Relaxed crystal structures

Sb4Te2Se (P-3m1), relaxed in r2SCAN+rVV10:
{"group": "P-3m1", "cell": {"a": 4.169, "c": 15.162}, "sites": [["Sb", "2d", "1/3", "2/3", 0.1188], ["Sb", "2d", "1/3", "2/3", 0.4473], ["Te", "2d", "2/3", "1/3", 0.2343], ["Se", "1a", 0, 0, 0]]}

Sb4Te3 (P-3m1), relaxed in r2SCAN+rVV10:
{"group": "P-3m1", "cell": {"a": 4.223, "c": 15.391}, "sites": [["Sb", "2d", "1/3", "2/3", 0.1304], ["Sb", "2d", "1/3", "2/3", 0.4487], ["Te", "2d", "2/3", "1/3", 0.2429], ["Te", "1a", 0, 0, 0]]}

Sb3Se2 (C2/m), relaxed in r2SCAN+rVV10:
{"group": "C2/m", "cell": {"a": 11.587, "b": 4.175, "c": 13.153, "beta": 114.8}, "sites": [["Sb", "4i", 0.905, 0, 0.6001], ["Sb", "4i", 0.7247, 0, 0.1767], ["Sb", "4i", 0.1262, 0, 0.0107], ["Se", "4i", 0.3278, 0, 0.4247], ["Se", "4i", 0.4662, 0, 0.7632]]}

Sb6Te2Se (R-3m), relaxed in r2SCAN+rVV10:
{"group": "R-3m", "cell": {"a": 4.212, "c": 56.636}, "sites": [["Sb", "6c", 0, 0, 0.3647], ["Sb", "6c", 0, 0, 0.4512], ["Sb", "6c", 0, 0, 0.1879], ["Te", "6c", 0, 0, 0.2714], ["Se", "3a", 0, 0, 0]]}

Sb6Te2Se (P-3m1), relaxed in r2SCAN+rVV10:
{"group": "P-3m1", "cell": {"a": 4.155, "c": 19.961}, "sites": [["Sb", "2d", "1/3", "2/3", 0.0906], ["Sb", "2d", "1/3", "2/3", 0.3402], ["Sb", "2d", "2/3", "1/3", 0.4205], ["Te", "2d", "2/3", "1/3", 0.1787], ["Se", "1a", 0, 0, 0]]}
